Relaxed point defects in BaSrCs2Si2Te6 (C2)

Each is one defect in a periodic cell, named by the atoms that it adds and removes. Nearby atoms may have rearranged, and its site needn't be the most stable one. Unless it was free, the lattice is the bulk crystal's, which may come from another functional.

Te in place of one Cs atom (Ba4Cs7Si8Sr4Te25, charge +2, atomic moments summing to 0.5 μB), relaxed in r2SCAN:
48
Lattice="-6.9254 -6.8869 9.5959 -6.9254 6.8869 9.5959 -9.2292 -6.8869 -9.5943" pbc="T T T"
Si -9.291 -6.911 -8.532
Te -11.08 -3.254 -3.394
Te -13.256 -8.834 -2.066
Te -12.951 -4.82 -2.057
Te -9.456 -6.927 -2.021
Te -8.956 -2.329 -1.807
Si -11.79 -6.999 -1.189
Ba -4.068 -2.292 0.009
Sr -8.023 -4.861 0.166
Ba -12.131 -2.14 0.162
Si -12.033 -6.875 1.147
Si -8.116 0.034 1.202
Te -14.467 -6.725 1.776
Te -14.848 -11.89 1.916
Te -7.066 -2.154 1.876
Te -15.123 -2.149 1.885
Te -2.407 0.238 1.923
Te -11.031 -9.024 1.983
Te -10.797 -4.866 1.998
Te -10.493 0.271 1.996
Cs -13.843 -9.497 4.606
Cs -13.636 -4.381 4.725
Cs -17.645 -2.168 4.709
Cs -5.499 -4.368 4.754
Cs -9.569 -2.37 4.772
Cs -9.535 2.607 4.819
Te -12.766 -6.891 7.511
Te -16.457 -4.916 7.457
Te -8.283 -4.894 7.479
Te -20.727 -6.78 7.582
Te -12.16 -2.083 7.598
Te -8.594 0.08 7.574
Te -12.305 1.977 7.631
Te -8.094 4.756 7.56
Si -15.081 -6.716 8.443
Si -10.973 -0.015 8.434
Sr -10.982 -4.606 9.47
Sr -19.114 -4.504 9.49
Ba -6.939 -2.348 9.538
Sr -7.067 2.307 9.567
Ba -15 -2.479 9.684
Si -10.944 -0.077 10.789
Te -9.783 -2.181 11.548
Te -13.577 -5 11.635
Te -9.676 1.952 11.609
Te -13.313 -0.065 11.667
Cs -12.318 -2.488 14.394
Si -13.91 0 17.909

Te in place of one Cs atom (Ba4Cs7Si8Sr4Te25, charge -2, atomic moments summing to 0.5 μB), loosely relaxed in r2SCAN:
48
Lattice="-6.9254 -6.8869 9.5959 -6.9254 6.8869 9.5959 -9.2292 -6.8869 -9.5943" pbc="T T T"
Si -9.254 -6.958 -8.434
Te -9.693 -6.886 -1.957
Te -13.366 -9.001 -1.75
Te -13.368 -4.941 -1.763
Te -9.455 -2.059 -1.834
Si -12.047 -6.95 -1.047
Sr -8.124 -4.554 -0.088
Ba -3.943 -2.276 -0.117
Sr -16.158 -4.804 0.047
Ba -12.222 -2.327 0.278
Ba -16.311 -9.36 0.603
Si -8 -0.02 1.225
Si -12.022 -6.944 1.292
Te -2.434 0.279 1.838
Te -6.853 -2.165 1.929
Te -14.626 -12.098 2.036
Te -15.304 -2.289 2.032
Te -10.948 -9.085 2.112
Te -14.4 -6.876 2.103
Te -10.685 -4.956 2.114
Te -10.379 0.113 2.097
Te -17.45 -8.418 3.797
Cs -14.05 -9.627 4.807
Cs -13.706 -4.449 4.808
Cs -9.394 -2.467 4.829
Cs -17.879 -2.089 4.813
Cs -9.301 2.52 4.843
Cs -5.341 -4.466 4.877
Te -12.272 -2.034 7.395
Te -12.283 2.103 7.433
Te -12.758 -6.973 7.483
Te -8.113 -4.926 7.606
Te -7.88 4.652 7.577
Te -20.588 -6.861 7.663
Te -16.297 -4.84 7.675
Te -8.639 -0.051 7.68
Si -11.106 0.045 8.276
Si -15.1 -6.923 8.473
Sr -11.061 -4.696 9.212
Sr -18.994 -4.61 9.637
Ba -14.949 -2.31 9.719
Si -11.214 0.063 10.617
Te -10.398 -2.24 11.174
Te -9.751 1.926 11.472
Te -13.518 -4.961 11.568
Te -13.513 0.256 11.62
Cs -11.638 -2.701 14.566
Si -13.77 -0.084 18.003

Te in place of one Ba atom (Ba3Cs8Si8Sr4Te25, charge +2), relaxed in r2SCAN:
48
Lattice="-6.9254 -6.8869 9.5959 -6.9254 6.8869 9.5959 -9.2292 -6.8869 -9.5943" pbc="T T T"
Si -9.286 -6.74 -8.43
Cs -10.665 -4.388 -4.708
Te -9.914 -6.963 -1.964
Te -13.499 -4.87 -1.987
Te -9.123 -2.217 -1.937
Te -13.606 -9.015 -1.83
Si -12.3 -6.907 -1.144
Sr -8.078 -4.754 0.002
Ba -12.063 -2.278 -0.037
Ba -4.094 -2.282 0.032
Si -12.236 -6.978 1.189
Si -8.08 -0.033 1.178
Te -15.027 -11.42 1.804
Te -14.719 -7 1.869
Te -7.032 -2.213 1.933
Te -11.028 -9.042 1.958
Te -10.992 -4.948 2.002
Te -14.938 -1.841 2.027
Te -10.474 0.119 1.987
Te -2.414 0.144 2.009
Cs -5.495 -4.387 4.706
Cs -9.593 -2.441 4.739
Cs -13.689 -4.408 4.789
Cs -17.673 -2.46 4.776
Cs -9.392 2.478 4.807
Cs -13.484 -9.335 4.858
Te -12.608 -6.771 7.605
Te -20.669 -6.74 7.581
Te -16.369 -4.977 7.567
Te -12.052 -2.153 7.637
Te -12.096 1.936 7.593
Te -8.144 5.042 7.565
Te -8.362 -0.113 7.724
Te -8.06 -4.536 7.794
Si -15 -6.925 8.417
Si -10.845 -0.089 8.406
Sr -19.05 -4.594 9.582
Sr -10.96 -4.594 9.607
Ba -15.004 -2.436 9.593
Te -6.929 -2.276 9.595
Sr -6.928 2.437 9.596
Si -10.787 -0.024 10.739
Te -9.476 -2.13 11.433
Te -13.638 -4.969 11.623
Te -13.172 -0.083 11.564
Te -9.585 2.011 11.584
Cs -12.333 -2.461 14.417
Si -13.798 0.145 18.022

Te in place of one Ba atom (Ba3Cs8Si8Sr4Te25, charge -2), loosely relaxed in r2SCAN:
48
Lattice="-6.9254 -6.8869 9.5959 -6.9254 6.8869 9.5959 -9.2292 -6.8869 -9.5943" pbc="T T T"
Cs -10.866 -4.501 -4.703
Te -13.245 -8.913 -1.993
Te -9.65 -6.759 -1.989
Te -13.412 -4.864 -1.973
Te -9.224 -1.968 -2.021
Si -12.068 -6.865 -1.188
Ba -4.056 -2.219 -0.24
Sr -8.083 -4.461 -0.111
Sr -16.165 -4.98 0.022
Ba -12.12 -2.289 0.023
Si -16.197 -0.25 1.09
Si -12.035 -6.802 1.183
Si -8.01 0.102 1.152
Te -16.735 -10.031 1.575
Te -15.094 -2.376 1.864
Te -6.902 -2.043 1.9
Te -10.425 0.193 1.939
Te -14.739 -12.193 2.036
Te -10.973 -8.982 1.954
Te -10.644 -4.833 1.98
Te -2.402 -0.11 1.97
Te -14.328 -6.647 2.104
Cs -13.891 -9.367 4.546
Cs -9.597 2.588 4.742
Cs -13.426 -4.218 4.81
Cs -17.525 -2.44 4.811
Cs -9.415 -2.416 4.83
Cs -5.491 -4.274 4.875
Te -8.442 -5.376 7.226
Te -12.4 2.04 7.422
Te -8.673 0.107 7.508
Te -20.714 -6.839 7.575
Te -12.594 -6.596 7.575
Te -16.33 -4.777 7.596
Te -12.034 -2.114 7.695
Te -7.932 4.416 7.705
Si -11.019 0.112 8.344
Si -14.971 -6.758 8.387
Sr -19.146 -4.492 9.52
Ba -14.931 -2.272 9.639
Sr -10.424 -4.38 9.716
Si -11.093 0.245 10.711
Te -9.756 2.215 11.513
Te -13.562 -4.842 11.599
Te -13.48 0.325 11.555
Te -10.116 -1.816 11.777
Cs -12.616 -2.344 14.394
Si -13.914 -0.197 17.907

Te in place of one Ba atom (Ba3Cs8Si8Sr4Te25, charge -1, atomic moments summing to 0.6 μB), relaxed in r2SCAN:
48
Lattice="-6.9254 -6.8869 9.5959 -6.9254 6.8869 9.5959 -9.2292 -6.8869 -9.5943" pbc="T T T"
Cs -10.756 -4.372 -4.843
Te -13.261 -8.911 -1.961
Te -9.667 -6.719 -2.003
Te -13.385 -4.847 -2.003
Te -9.215 -2.013 -2.009
Si -12.076 -6.859 -1.185
Ba -4.063 -2.297 -0.161
Sr -8.089 -4.496 -0.065
Sr -16.119 -4.907 0.011
Ba -12.101 -2.312 0.025
Te -16.865 -10.059 1.026
Si -16.23 -0.216 1.128
Si -12.061 -6.828 1.189
Si -8.045 0.082 1.157
Te -10.95 -8.988 1.949
Te -15.057 -2.284 1.924
Te -6.929 -2.051 1.922
Te -10.458 0.179 1.937
Te -14.861 -12.005 1.972
Te -10.679 -4.862 2.013
Te -2.432 -0.1 2
Te -14.381 -6.743 2.087
Cs -13.586 -9.241 4.74
Cs -13.468 -4.26 4.81
Cs -9.456 -2.393 4.819
Cs -9.544 2.534 4.762
Cs -5.471 -4.24 4.889
Cs -17.543 -2.417 4.855
Te -8.34 -5.193 7.391
Te -12.38 2.013 7.462
Te -20.711 -6.836 7.617
Te -12.595 -6.668 7.596
Te -16.317 -4.801 7.593
Te -8.628 0.084 7.562
Te -12.061 -2.108 7.676
Te -7.973 4.515 7.671
Si -10.987 0.082 8.345
Si -14.991 -6.793 8.394
Sr -19.109 -4.482 9.515
Ba -14.961 -2.243 9.606
Sr -10.731 -4.546 9.655
Si -11.058 0.227 10.707
Te -13.621 -4.838 11.588
Te -13.424 0.271 11.589
Te -9.69 2.144 11.556
Te -10.1 -1.928 11.658
Cs -12.541 -2.377 14.434
Si -13.898 -0.157 17.953

Te in place of one Sr atom (Ba4Cs8Si8Sr3Te25, charge +2), relaxed in r2SCAN:
48
Lattice="-6.9254 -6.8869 9.5959 -6.9254 6.8869 9.5959 -9.2292 -6.8869 -9.5943" pbc="T T T"
Si -9.269 -6.983 -8.433
Cs -10.639 -4.292 -4.856
Te -13.301 -8.989 -1.975
Te -9.89 -6.639 -1.994
Te -9.205 -2.067 -1.981
Te -13.688 -4.863 -1.914
Si -12.257 -6.857 -1.155
Sr -8.077 -4.53 -0.004
Ba -12.083 -2.308 -0.016
Ba -4.077 -2.3 0
Si -12.204 -6.828 1.182
Si -8.083 0.048 1.171
Te -15.131 -2.357 1.824
Te -11.137 -8.981 1.939
Te -14.667 -6.681 1.906
Te -14.747 -12.02 2.049
Te -10.841 -4.895 2.02
Te -6.948 -2.066 1.973
Te -10.482 0.119 1.971
Te -2.392 0.058 2.017
Cs -9.559 2.545 4.738
Cs -13.594 -9.268 4.825
Cs -13.532 -4.337 4.844
Cs -5.507 -4.302 4.838
Cs -9.492 -2.399 4.758
Cs -17.581 -2.391 4.868
Te -8.337 -5.138 7.53
Te -20.693 -6.837 7.565
Te -12.601 -6.763 7.608
Te -16.282 -4.817 7.596
Te -11.944 -2.089 7.642
Te -12.249 2.003 7.563
Te -8.421 0.215 7.684
Te -7.953 4.524 7.756
Si -14.999 -6.836 8.412
Si -10.886 0.068 8.4
Sr -19.019 -4.622 9.54
Sr -10.991 -4.615 9.636
Ba -6.925 -2.491 9.583
Ba -15.008 -2.171 9.586
Te -6.924 2.268 9.591
Si -10.83 0.032 10.737
Te -9.4 2.026 11.497
Te -13.731 -4.814 11.577
Te -9.776 -2.096 11.555
Te -13.198 0.239 11.578
Cs -12.424 -2.401 14.309
Si -13.816 -0.102 18.014

Te in place of one Sr atom (Ba4Cs8Si8Sr3Te25, charge -2), loosely relaxed in r2SCAN:
48
Lattice="-6.9254 -6.8869 9.5959 -6.9254 6.8869 9.5959 -9.2292 -6.8869 -9.5943" pbc="T T T"
Si -9.158 -6.673 -8.314
Cs -10.689 -4.428 -4.728
Te -13.414 -5.156 -2.053
Te -9.613 -6.91 -1.967
Te -9.246 -2.211 -1.941
Te -13.15 -9.15 -1.809
Si -12.015 -6.99 -1.129
Ba -3.723 -2.501 -0.061
Sr -8.036 -4.662 0.022
Ba -12.351 -2.592 -0.009
Ba -16.092 -8.554 0.229
Si -8.006 -0.158 1.163
Si -11.978 -6.933 1.254
Te -6.768 -2.222 1.923
Te -10.438 -0.227 1.885
Te -14.915 -11.443 2.038
Te -10.837 -9.06 2.042
Te -10.653 -4.927 2.04
Te -2.357 0.12 2.007
Te -14.902 -1.783 2.17
Te -14.233 -6.676 2.276
Cs -9.838 2.196 4.596
Cs -5.466 -4.485 4.821
Cs -9.427 -2.571 4.764
Cs -17.644 -2.487 4.773
Cs -13.481 -9.345 4.893
Cs -13.553 -4.251 4.878
Te -8.449 -7.854 7.151
Te -8.717 -0.009 7.491
Te -12.576 -6.908 7.625
Te -16.326 -5.001 7.619
Te -12.086 -2.218 7.649
Te -12.373 1.888 7.615
Te -8.072 3.158 7.643
Te -20.63 -6.792 7.684
Te -7.905 -4.269 7.876
Si -14.986 -6.994 8.409
Si -6.834 -6.459 8.513
Si -11.027 -0.068 8.469
Sr -10.859 -4.68 9.552
Ba -14.951 -2.442 9.61
Sr -19.021 -4.691 9.751
Si -11.014 -0.074 10.851
Te -13.668 -5.031 11.607
Te -9.941 -2.236 11.615
Te -13.43 -0.021 11.635
Te -9.664 1.823 11.725
Cs -12.59 -2.588 14.514

Te in place of one Sr atom (Ba4Cs8Si8Sr3Te25, charge +1, atomic moments summing to 0.6 μB), relaxed in r2SCAN:
48
Lattice="-6.9254 -6.8869 9.5959 -6.9254 6.8869 9.5959 -9.2292 -6.8869 -9.5943" pbc="T T T"
Si -9.265 -6.871 -8.43
Cs -10.62 -4.349 -4.824
Te -13.41 -4.948 -2.212
Te -13.248 -9.035 -1.973
Te -9.704 -6.792 -2.027
Te -9.189 -2.127 -1.986
Si -12.118 -6.883 -1.273
Ba -12.125 -2.41 -0.115
Sr -8.08 -4.604 -0.004
Ba -4.035 -2.405 0.103
Si -12.164 -6.798 1.083
Si -8.093 -0.014 1.17
Te -14.606 -6.54 1.821
Te -15.08 -2.208 1.838
Te -11.134 -8.961 1.919
Te -10.506 0.045 1.935
Te -14.779 -11.872 2.025
Te -10.802 -4.879 1.987
Te -6.965 -2.125 1.973
Te -2.39 0.08 2.013
Cs -9.602 2.511 4.725
Cs -13.619 -9.229 4.779
Cs -5.536 -4.346 4.813
Cs -17.596 -2.46 4.829
Cs -9.467 -2.352 4.796
Cs -13.489 -4.374 4.851
Te -20.689 -6.812 7.571
Te -12.577 -6.836 7.641
Te -8.3 -4.991 7.558
Te -16.278 -4.897 7.574
Te -12.285 2.011 7.599
Te -11.953 -2.068 7.667
Te -8.011 4.688 7.734
Te -8.477 0.352 7.764
Si -14.988 -6.9 8.411
Si -10.923 0.094 8.5
Sr -19.013 -4.628 9.551
Sr -10.994 -4.625 9.625
Ba -15.001 -2.295 9.586
Ba -6.926 -2.278 9.588
Te -6.944 2.591 9.577
Si -10.971 0.004 10.856
Te -13.727 -4.899 11.605
Te -9.835 -2.145 11.555
Te -13.383 0.091 11.614
Te -9.677 1.936 11.795
Cs -12.409 -2.464 14.351
Si -13.811 0.017 18.017

Te in place of one Sr atom (Ba4Cs8Si8Sr3Te25, charge -1, atomic moments summing to 0.6 μB), relaxed in r2SCAN:
48
Lattice="-6.9254 -6.8869 9.5959 -6.9254 6.8869 9.5959 -9.2292 -6.8869 -9.5943" pbc="T T T"
Si -9.246 -6.808 -8.398
Cs -10.6 -4.394 -4.735
Te -13.321 -5.085 -2.093
Te -9.581 -6.89 -1.965
Te -9.24 -2.175 -1.913
Te -13.168 -9.097 -1.849
Si -11.991 -6.955 -1.151
Sr -8.035 -4.638 0.034
Ba -12.278 -2.537 0.012
Ba -3.775 -2.478 0.083
Ba -16.071 -8.809 0.21
Si -12.006 -6.916 1.229
Si -8.033 -0.094 1.186
Te -15.241 -2.15 1.784
Te -14.838 -11.695 2.005
Te -10.901 -9.069 2.007
Te -6.829 -2.176 1.957
Te -10.452 -0.077 1.955
Te -2.41 0.174 2.005
Te -14.311 -6.659 2.143
Te -10.658 -4.934 2.056
Cs -9.456 -2.491 4.729
Cs -9.62 2.422 4.693
Cs -13.546 -9.301 4.833
Cs -5.462 -4.403 4.803
Cs -17.624 -2.454 4.805
Cs -13.509 -4.289 4.87
Te -20.666 -6.805 7.626
Te -16.288 -4.97 7.605
Te -12.046 -2.135 7.639
Te -8.684 0.086 7.568
Te -12.299 1.988 7.638
Te -12.567 -6.923 7.655
Te -8.078 -4.472 7.713
Te -7.86 3.02 8.098
Si -14.977 -6.964 8.429
Si -6.875 -6.556 8.442
Si -11.039 0.004 8.533
Sr -10.943 -4.651 9.564
Ba -14.955 -2.4 9.622
Sr -18.998 -4.675 9.659
Si -11.005 -0.045 10.91
Te -13.665 -4.984 11.626
Te -9.92 -2.231 11.587
Te -13.427 0.008 11.662
Te -9.632 1.815 11.799
Cs -12.483 -2.582 14.514
Te -15.414 -1.213 16.775

Te in place of one Si atom (Ba4Cs8Si7Sr4Te25, charge +2), loosely relaxed in r2SCAN:
48
Lattice="-6.9254 -6.8869 9.5959 -6.9254 6.8869 9.5959 -9.2292 -6.8869 -9.5943" pbc="T T T"
Te -9.132 -6.795 -8.272
Cs -10.498 -4.259 -4.74
Te -13.362 -8.964 -2.091
Te -13.372 -4.835 -2.13
Te -9.754 -6.876 -1.99
Te -9.279 -2.046 -1.889
Si -12.181 -6.891 -1.301
Sr -8.028 -4.646 -0.11
Ba -16.103 -9.015 0.11
Ba -12.044 -2.533 0.175
Ba -4.126 -2.405 0.199
Si -12.336 -6.81 1.055
Si -8.096 -0.02 1.222
Te -11.587 -9.167 1.911
Te -15.147 -2.452 1.919
Te -10.525 0.182 1.874
Te -13.767 -10.946 2.019
Te -14.629 -6.37 1.958
Te -10.589 -5.317 2.039
Te -7.102 -2.206 2.011
Te -2.533 0.145 2.144
Cs -9.646 2.453 4.745
Cs -5.449 -4.419 4.773
Cs -17.562 -2.534 4.847
Cs -9.66 -2.442 4.759
Cs -13.276 -4.46 4.92
Cs -13.6 -9.033 5.151
Te -16.01 -4.823 7.506
Te -8.637 -0.053 7.476
Te -8.332 4.895 7.548
Te -12.207 2.02 7.597
Te -20.756 -7.067 7.668
Te -8.14 -4.766 7.731
Te -12.242 -2.104 7.699
Te -12.503 -6.853 7.766
Si -10.988 -0.038 8.416
Si -14.926 -6.887 8.479
Sr -18.869 -4.743 9.056
Sr -7.046 2.278 9.217
Sr -11.012 -4.54 9.613
Ba -15.051 -2.315 9.748
Si -10.909 -0.029 10.771
Te -9.837 -2.168 11.599
Te -13.315 0.136 11.556
Te -9.48 1.88 11.577
Te -13.654 -4.97 11.679
Cs -12.506 -2.469 14.319
Si -13.944 -0.024 17.864

Te in place of one Si atom (Ba4Cs8Si7Sr4Te25, charge -2), relaxed in r2SCAN:
48
Lattice="-6.9254 -6.8869 9.5959 -6.9254 6.8869 9.5959 -9.2292 -6.8869 -9.5943" pbc="T T T"
Te -9.18 -6.66 -7.474
Cs -10.544 -4.278 -4.791
Te -13.402 -4.95 -2.149
Te -13.196 -9.042 -2.009
Te -9.684 -6.776 -2.018
Te -9.13 -2.112 -1.995
Si -12.09 -6.899 -1.242
Ba -12.186 -2.336 -0.127
Ba -3.813 -2.169 -0.052
Ba -16.11 -9.428 -0.011
Sr -8.037 -4.582 0.001
Si -12.113 -6.883 1.113
Si -8.06 -0.016 1.174
Te -10.926 -8.968 1.901
Te -14.513 -6.786 1.867
Te -10.796 -4.887 1.937
Te -14.939 -2.49 1.924
Te -6.884 -2.119 1.931
Te -10.481 -0.04 1.902
Te -2.95 0.256 2.269
Te -14.339 -11.232 2.376
Cs -17.58 -2.299 4.705
Cs -9.754 2.287 4.68
Cs -13.529 -4.401 4.775
Cs -9.52 -2.543 4.769
Cs -5.508 -4.445 4.865
Cs -13.256 -8.951 4.956
Te -8.203 4.469 7.185
Te -8.387 -4.95 7.53
Te -16.314 -4.89 7.555
Te -12.159 -2.072 7.579
Te -8.585 -0.064 7.558
Te -12.261 2.035 7.631
Te -20.836 -6.823 7.688
Te -12.585 -6.667 7.679
Si -14.99 -6.859 8.418
Si -10.967 0.002 8.39
Sr -6.963 2.249 9.363
Sr -19.05 -4.663 9.564
Sr -10.961 -4.518 9.607
Ba -15.004 -2.31 9.58
Si -10.93 0.029 10.746
Te -9.611 2.021 11.547
Te -13.78 -4.862 11.624
Te -9.797 -2.075 11.556
Te -13.325 0.098 11.576
Cs -12.367 -2.426 14.372
Si -14.145 -0.274 18.167

Te in place of one Si atom (Ba4Cs8Si7Sr4Te25, charge -4), loosely relaxed in r2SCAN:
48
Lattice="-6.9254 -6.8869 9.5959 -6.9254 6.8869 9.5959 -9.2292 -6.8869 -9.5943" pbc="T T T"
Cs -10.407 -4.533 -5.063
Te -13.099 -9.053 -1.951
Te -9.65 -6.722 -2.048
Te -13.351 -4.914 -2.012
Te -9.198 -2.147 -1.998
Si -12.04 -6.892 -1.199
Sr -8.023 -4.589 -0.011
Ba -12.304 -2.231 0.033
Ba -16.016 -9.819 0.095
Sr -16.02 -4.651 0.088
Ba -3.783 -2.032 0.391
Te -1.378 0.356 1.057
Si -12.01 -6.892 1.157
Si -8.184 -0.007 1.186
Te -14.416 -7.03 1.872
Te -10.743 -4.839 1.926
Te -7.049 -2.143 1.922
Te -10.662 -8.855 1.98
Te -10.549 0.048 2.031
Te -14.816 -2.543 2.093
Te -14.247 -11.536 2.385
Te -3.931 0.208 3.117
Cs -17.488 -2.098 4.549
Cs -13.476 -4.604 4.744
Cs -5.39 -4.21 4.758
Cs -9.605 -2.372 4.759
Cs -13.299 -9.127 4.885
Cs -9.645 2.464 4.863
Te -8.406 -4.918 7.106
Te -16.342 -4.927 7.534
Te -8.008 4.671 7.547
Te -20.794 -6.607 7.662
Te -11.967 -2.138 7.703
Te -8.441 -0.017 7.675
Te -12.584 -6.773 7.817
Te -12.107 2.081 7.787
Si -7.159 -6.794 8.34
Si -15.041 -6.903 8.43
Si -10.834 -0.002 8.466
Ba -14.948 -2.271 9.399
Sr -18.972 -4.535 9.775
Sr -10.924 -4.727 9.923
Si -10.857 -0.003 10.817
Te -14.034 -4.743 11.53
Te -9.689 -2.096 11.601
Te -13.271 0.037 11.594
Te -9.544 1.964 11.677
Cs -12.279 -2.679 14.361

Te in place of one Si atom (Ba4Cs8Si7Sr4Te25, charge +1, atomic moments summing to 0.6 μB), relaxed in r2SCAN:
48
Lattice="-6.9254 -6.8869 9.5959 -6.9254 6.8869 9.5959 -9.2292 -6.8869 -9.5943" pbc="T T T"
Te -9.208 -6.876 -8.129
Cs -10.564 -4.301 -4.776
Te -13.326 -8.946 -2.075
Te -13.378 -4.842 -2.072
Te -9.727 -6.856 -2.027
Te -9.236 -2.065 -1.964
Si -12.131 -6.877 -1.251
Sr -8.051 -4.64 -0.107
Ba -16.091 -9.111 0.101
Ba -12.019 -2.429 0.097
Ba -4.111 -2.358 0.174
Si -12.139 -6.893 1.111
Si -8.089 -0.004 1.17
Te -11.239 -9.133 1.89
Te -10.496 0.197 1.898
Te -14.391 -11.564 2.012
Te -14.499 -6.606 1.976
Te -10.648 -5.073 2.009
Te -14.969 -2.542 1.978
Te -7.096 -2.184 1.97
Te -2.785 0.221 2.166
Cs -5.48 -4.365 4.787
Cs -17.587 -2.458 4.792
Cs -9.672 -2.38 4.754
Cs -9.572 2.53 4.763
Cs -13.582 -9.122 4.878
Cs -13.317 -4.441 4.886
Te -16.125 -4.831 7.516
Te -8.605 -0.013 7.53
Te -20.715 -6.94 7.634
Te -12.224 -2.047 7.647
Te -12.208 2.059 7.59
Te -12.533 -6.864 7.677
Te -8.173 -4.816 7.707
Te -8.182 4.841 7.679
Si -14.95 -6.878 8.415
Si -10.981 0.008 8.411
Sr -18.936 -4.617 9.274
Sr -6.969 2.209 9.379
Sr -11.044 -4.521 9.546
Ba -15.05 -2.291 9.741
Si -10.93 0.003 10.768
Te -13.656 -4.957 11.64
Te -9.86 -2.147 11.559
Te -13.319 0.154 11.585
Te -9.537 1.931 11.595
Cs -12.47 -2.474 14.36
Si -13.872 0.005 17.933

Te in place of one Si atom (Ba4Cs8Si7Sr4Te25, charge -1, atomic moments summing to 0.5 μB), loosely relaxed in r2SCAN:
48
Lattice="-6.9254 -6.8869 9.5959 -6.9254 6.8869 9.5959 -9.2292 -6.8869 -9.5943" pbc="T T T"
Te -9.251 -6.778 -7.687
Cs -10.557 -4.314 -4.842
Te -13.409 -4.951 -2.127
Te -13.184 -9.041 -2.008
Te -9.685 -6.77 -2.036
Te -9.139 -2.121 -1.991
Si -12.084 -6.9 -1.239
Ba -12.128 -2.354 -0.104
Ba -16.108 -9.306 -0.021
Sr -8.048 -4.597 -0.011
Ba -3.982 -2.251 -0.002
Si -12.093 -6.886 1.121
Si -8.097 -0.011 1.178
Te -10.913 -8.967 1.926
Te -14.487 -6.801 1.908
Te -10.769 -4.9 1.947
Te -14.886 -2.522 1.914
Te -6.954 -2.125 1.959
Te -10.502 0.015 1.951
Te -14.446 -11.315 2.228
Te -2.987 0.194 2.207
Cs -17.566 -2.329 4.696
Cs -9.647 2.422 4.743
Cs -13.522 -4.417 4.809
Cs -5.476 -4.398 4.822
Cs -9.546 -2.527 4.77
Cs -13.359 -9.051 4.901
Te -8.588 -0.009 7.541
Te -8.118 4.633 7.469
Te -16.326 -4.898 7.551
Te -8.329 -4.946 7.602
Te -12.133 -2.087 7.587
Te -12.274 2.018 7.595
Te -20.767 -6.792 7.659
Te -12.6 -6.713 7.66
Si -15.002 -6.865 8.417
Si -10.97 0.006 8.388
Sr -6.937 2.203 9.444
Sr -19.004 -4.617 9.583
Sr -11.01 -4.534 9.618
Ba -15.007 -2.302 9.555
Si -10.936 0.02 10.747
Te -9.805 -2.087 11.549
Te -13.793 -4.863 11.611
Te -13.33 0.096 11.567
Te -9.615 2.005 11.561
Cs -12.398 -2.453 14.384
Si -13.977 -0.115 18.094

Te in place of one Si atom (Ba4Cs8Si7Sr4Te25, charge -3, atomic moments summing to 0.5 μB), loosely relaxed in r2SCAN:
48
Lattice="-6.9254 -6.8869 9.5959 -6.9254 6.8869 9.5959 -9.2292 -6.8869 -9.5943" pbc="T T T"
Cs -10.527 -4.488 -4.978
Te -9.652 -6.776 -2.07
Te -13.34 -4.897 -2.057
Te -13.152 -9.019 -2.016
Te -9.226 -2.126 -2.021
Si -12.046 -6.893 -1.234
Sr -8.039 -4.592 -0.078
Ba -16.096 -9.594 -0.005
Sr -16.011 -4.644 0.063
Ba -12.248 -2.254 0.052
Ba -3.825 -2.156 0.246
Si -12.019 -6.918 1.125
Si -8.132 0.011 1.154
Te -1.129 0.528 1.215
Te -10.76 -8.953 1.93
Te -14.421 -7.006 1.866
Te -10.713 -4.901 1.914
Te -7.063 -2.165 1.888
Te -14.831 -2.514 2.044
Te -10.505 0.105 1.99
Te -14.417 -11.582 2.147
Te -3.761 0.059 2.842
Cs -17.479 -2.223 4.585
Cs -13.442 -4.576 4.736
Cs -5.391 -4.219 4.725
Cs -9.584 -2.364 4.714
Cs -13.419 -9.266 4.811
Cs -9.535 2.517 4.845
Te -8.39 -4.907 7.176
Te -16.293 -4.901 7.511
Te -20.767 -6.666 7.63
Te -8.458 0.024 7.636
Te -8.01 4.732 7.606
Te -12.581 -6.836 7.7
Te -11.973 -2.152 7.659
Te -12.133 2.045 7.692
Si -15.018 -6.901 8.392
Si -7.101 -6.765 8.372
Si -10.855 -0.016 8.428
Ba -14.922 -2.292 9.454
Sr -18.98 -4.555 9.623
Sr -10.858 -4.749 9.781
Si -10.884 -0.005 10.783
Te -13.917 -4.773 11.544
Te -9.761 -2.122 11.573
Te -13.294 0.091 11.566
Te -9.538 1.94 11.644
Cs -12.321 -2.472 14.397
